Relaxed point defects in B4C (Cm)

Each is one defect in a periodic cell, named by the atoms that it adds and removes. Nearby atoms may have rearranged, and its site needn't be the most stable one. Unless it was free, the lattice is the bulk crystal's, which may come from another functional.

One B vacancy (B95C24, charge -1), loosely relaxed in r2SCAN:
119
Lattice="-4.8624 0 8.8414 -8.7529 -5.5945 -0.0006 8.7529 -5.5945 0.0006" pbc="T T T"
B -8.748 -5.595 0.007
B -0.012 -5.595 0.001
B 0.878 -9.757 0.531
B 0.86 -7.035 0.529
B 5.254 -6.958 0.526
B -3.533 -6.944 0.549
B -3.531 -4.246 0.548
B 0.858 -4.154 0.53
B 5.258 -4.232 0.524
B 0.881 -1.433 0.53
B -6.353 -6.504 1.319
B 2.368 -6.493 1.347
B -6.354 -4.688 1.318
B 2.368 -4.699 1.345
B -1.992 -9.266 1.364
B -4.968 -7.509 1.412
B 3.799 -7.469 1.425
B -2.042 -7.443 1.392
B -0.586 -6.498 1.442
B -0.586 -4.69 1.44
B -4.968 -3.68 1.414
B -2.041 -3.749 1.395
B 3.8 -3.719 1.426
B -1.992 -1.926 1.36
B -0.549 -10.278 1.456
B -0.548 -0.909 1.456
B -7.758 -7.003 2.283
B 0.936 -7.02 2.278
B 5.32 -6.973 2.272
B -3.573 -6.927 2.343
B -3.572 -4.264 2.343
B -7.759 -4.186 2.285
B 0.935 -4.169 2.279
B 5.321 -4.217 2.271
B -2.587 -8.364 2.802
B -6.733 -5.593 2.783
B 1.808 -5.594 2.798
B -2.587 -2.824 2.802
B -4.367 -8.41 2.902
B -8.651 -5.595 2.93
B 0.002 -5.595 2.904
B -4.367 -2.781 2.902
C 1.08 -8.398 3.101
C 5.456 -5.595 3.098
C 1.08 -2.792 3.101
C -3.779 -5.596 3.242
B -0.269 -8.386 3.576
B 4.11 -5.594 3.571
B -0.269 -2.802 3.576
C -5.554 -5.594 3.942
C -1.614 -8.378 4.08
C 2.77 -5.593 4.08
C -1.614 -2.809 4.08
B -6.776 -8.37 4.407
C -5.061 -8.408 4.391
B -11.167 -5.595 4.411
C -9.43 -5.593 4.392
B -2.675 -5.597 4.438
C -0.774 -5.593 4.364
B -6.776 -2.821 4.407
C -5.061 -2.778 4.391
B -1.55 -9.745 4.94
B -1.605 -7 4.925
B 2.819 -6.957 4.946
B -5.794 -6.913 4.866
B -5.791 -4.274 4.865
B -1.607 -4.189 4.926
B 2.821 -4.231 4.945
B -1.547 -1.444 4.939
B -0.069 -6.495 5.743
B -0.068 -4.696 5.743
B -2.989 -10.283 5.847
B -4.419 -9.304 5.769
B -4.404 -7.514 5.784
B 1.372 -7.505 5.833
B -7.332 -7.437 5.804
B -8.786 -6.493 5.754
B -8.786 -4.699 5.752
B -7.331 -3.751 5.806
B -4.403 -3.676 5.787
B 1.373 -3.681 5.836
B -4.42 -1.887 5.768
B -2.989 -0.904 5.85
B -3.017 -6.513 5.887
B -3.018 -4.675 5.886
B -1.473 -9.764 6.687
B -5.838 -6.958 6.666
B -1.488 -7.013 6.685
B 2.883 -6.97 6.695
B -5.836 -4.229 6.665
B -1.489 -4.176 6.686
B 2.886 -4.217 6.693
B -1.472 -1.425 6.686
B -4.989 -8.396 7.213
B -9.352 -5.594 7.205
B -0.614 -5.594 7.205
B -4.99 -2.79 7.213
B -6.781 -8.367 7.312
B -11.148 -5.595 7.315
B -2.41 -5.594 7.336
B -6.781 -2.822 7.314
C -1.356 -8.389 7.513
C -5.732 -5.594 7.513
C 3.019 -5.592 7.527
C -1.357 -2.8 7.513
B -2.699 -8.39 7.995
B -7.078 -5.594 7.996
B 1.678 -5.596 7.994
B -2.7 -2.798 7.995
C -4.038 -8.394 8.506
C -8.418 -5.594 8.507
C 0.343 -5.596 8.495
C -4.038 -2.793 8.507
C -7.512 -8.367 8.823
B -0.484 -8.387 8.838
C -11.875 -5.594 8.804
C -3.143 -5.593 8.823
C -7.511 -2.821 8.825
B -0.484 -2.804 8.837
